Relaxed structures: P42/mnm MgF2(100) on P212121 GeF2(011)

3 cells of MgF2(100) on 1 of GeF2(011), with [010] along [100]; the film is strained by +4.0% and −3.8% in the plane and +0.5% along its normal. The learned potential PET-MAD placed the film on the substrate, for up to three pairs of terminations. DFT then relaxed up to 6 Å on each side of the interface, with the rest of the substrate held and the rest of the film rigid, and the same atoms of each slab alone.

The interface (88 F, 20 Ge and 24 Mg atoms), relaxed in r2SCAN+rVV10:
132
Lattice="4.4102 0 0 0 9.4416 0 0 0 53.76" pbc="T T F"
Ge 1.313 5.535 6.846
F 0.352 3.98 6.883
F 1.909 8.499 7.054
F 0.213 1.136 7.379
Ge 3.218 2.316 7.744
F 4.376 6.393 7.77
Ge 1.007 8.966 8.504
F 2.07 5.08 8.655
F 2.417 0.841 8.917
F 4.08 2.845 9.336
F 2.612 7.481 9.631
Ge 3.391 5.87 9.875
Ge 1.103 2.68 10.985
F 0.314 1.006 11.262
F 1.893 5.616 11.424
F 0.178 7.766 11.775
F 4.232 3.471 12.048
Ge 3.283 9.053 12.086
F 2.027 2.182 13.124
Ge 1.078 6.041 13.086
F 2.383 7.328 13.396
F 4.098 0.055 13.742
F 2.517 4.692 13.872
Ge 3.332 3.003 14.163
Ge 1.127 9.347 15.296
F 0.312 7.657 15.587
F 1.893 2.853 15.717
F 0.178 5.021 16.062
F 4.232 0.726 16.335
Ge 3.283 6.309 16.373
Ge 1.078 3.296 17.373
F 2.027 8.879 17.411
F 2.383 4.584 17.684
F 4.098 6.752 18.029
F 2.517 1.948 18.16
Ge 3.332 0.259 18.45
Ge 1.127 6.602 19.583
F 0.312 4.913 19.874
F 1.893 0.109 20.004
F 0.178 2.277 20.35
F 4.232 7.424 20.622
Ge 3.283 3.565 20.66
Ge 1.078 0.552 21.66
F 2.027 6.135 21.698
F 2.357 1.828 21.961
F 4.09 3.94 22.334
F 2.524 8.639 22.424
Ge 3.329 6.967 22.7
Ge 1.101 3.733 23.928
F 1.737 6.899 24.23
F 0.331 2.208 24.486
F 0.008 4.748 25.004
F 3.527 7.577 25.955
Ge 1.701 6.684 26.063
F 1.286 8.727 26.219
F 2.233 3.936 26.393
Ge 3.921 9.419 26.511
Ge 3.474 3.484 27.568
F 4.052 5.188 28.068
F 4.003 8.724 28.215
F 1.731 0.878 28.678
F 1.799 7.042 28.725
F 1.983 3.793 28.868
Mg 0.962 5.532 29.585
Mg 1.041 8.639 29.552
Mg 1.038 2.265 29.777
F 0.062 0.76 30.547
F 0.06 3.861 30.453
F 0.055 7.054 30.508
F 2.266 5.446 31.077
F 2.275 8.646 31.091
F 2.308 2.316 31.185
Mg 3.165 7.048 31.945
Mg 3.205 0.725 32.018
Mg 3.205 3.912 31.992
F 4.095 5.473 32.848
F 4.114 2.331 32.865
F 4.079 8.601 32.88
F 1.892 3.901 33.441
F 1.882 7.039 33.426
F 1.888 0.746 33.451
Mg 0.989 2.322 34.325
Mg 0.989 5.469 34.325
Mg 0.989 8.616 34.325
F 0.108 0.745 35.209
F 0.108 3.892 35.209
F 0.108 7.039 35.209
F 2.316 2.319 35.742
F 2.316 5.466 35.742
F 2.316 8.614 35.742
Mg 3.194 0.748 36.629
Mg 3.194 3.895 36.629
Mg 3.194 7.043 36.629
F 4.074 2.324 37.516
F 4.074 5.471 37.516
F 4.074 8.618 37.516
F 1.871 0.752 38.05
F 1.871 3.899 38.05
F 1.871 7.046 38.05
Mg 0.989 2.322 38.935
Mg 0.989 5.469 38.935
Mg 0.989 8.616 38.935
F 0.108 0.745 39.82
F 0.108 3.892 39.82
F 0.108 7.039 39.82
F 2.316 2.319 40.353
F 2.316 5.466 40.353
F 2.316 8.614 40.353
Mg 3.194 0.748 41.239
Mg 3.194 3.895 41.239
Mg 3.194 7.043 41.239
F 4.098 2.321 42.115
F 4.098 5.468 42.115
F 4.098 8.615 42.115
F 1.898 0.747 42.701
F 1.898 3.894 42.701
F 1.898 7.041 42.701
Mg 0.989 2.32 43.569
Mg 0.989 5.467 43.569
Mg 0.989 8.615 43.569
F 0.051 0.746 44.42
F 0.051 3.893 44.42
F 0.051 7.041 44.42
F 2.203 2.322 45.098
F 2.203 5.469 45.098
F 2.203 8.616 45.098
Mg 3.262 0.746 45.935
Mg 3.262 3.893 45.935
Mg 3.262 7.04 45.935
F 3.882 2.318 46.868
F 3.882 5.466 46.868
F 3.882 8.613 46.868

The strained slab of P42/mnm MgF2(100) alone (48 F and 24 Mg atoms), relaxed in r2SCAN+rVV10:
72
Lattice="4.4102 0 0 0 9.4416 0 0 0 32" pbc="T T F"
F 1.684 0.748 6.93
F 1.684 3.895 6.93
F 1.684 7.042 6.93
Mg 1.054 2.321 7.847
Mg 1.054 5.469 7.847
Mg 1.054 8.616 7.847
F 4.404 0.748 8.685
F 4.404 3.895 8.685
F 4.404 7.042 8.685
F 2.252 2.321 9.363
F 2.252 5.468 9.363
F 2.252 8.615 9.363
Mg 3.188 0.747 10.207
Mg 3.188 3.895 10.207
Mg 3.188 7.042 10.207
F 4.098 2.321 11.08
F 4.098 5.468 11.08
F 4.098 8.615 11.08
F 1.89 0.747 11.667
F 1.89 3.895 11.667
F 1.89 7.042 11.667
Mg 0.988 2.321 12.544
Mg 0.988 5.468 12.544
Mg 0.988 8.616 12.544
F 0.107 0.744 13.429
F 0.107 3.892 13.429
F 0.107 7.039 13.429
F 2.314 2.318 13.961
F 2.314 5.466 13.961
F 2.314 8.613 13.961
Mg 3.193 0.748 14.848
Mg 3.193 3.895 14.848
Mg 3.193 7.042 14.848
F 4.073 2.324 15.736
F 4.073 5.471 15.736
F 4.073 8.618 15.736
F 1.87 0.751 16.269
F 1.87 3.898 16.269
F 1.87 7.045 16.269
Mg 0.988 2.321 17.154
Mg 0.988 5.468 17.154
Mg 0.988 8.616 17.154
F 0.107 0.744 18.039
F 0.107 3.892 18.039
F 0.107 7.039 18.039
F 2.314 2.318 18.572
F 2.314 5.466 18.572
F 2.314 8.613 18.572
Mg 3.193 0.748 19.459
Mg 3.193 3.895 19.459
Mg 3.193 7.042 19.459
F 4.097 2.32 20.334
F 4.097 5.468 20.334
F 4.097 8.615 20.334
F 1.897 0.746 20.921
F 1.897 3.894 20.921
F 1.897 7.041 20.921
Mg 0.988 2.32 21.788
Mg 0.988 5.467 21.788
Mg 0.988 8.614 21.788
F 0.05 0.746 22.639
F 0.05 3.893 22.639
F 0.05 7.04 22.639
F 2.201 2.321 23.317
F 2.201 5.468 23.317
F 2.201 8.616 23.317
Mg 3.261 0.745 24.155
Mg 3.261 3.893 24.155
Mg 3.261 7.04 24.155
F 3.88 2.318 25.088
F 3.88 5.465 25.088
F 3.88 8.612 25.088
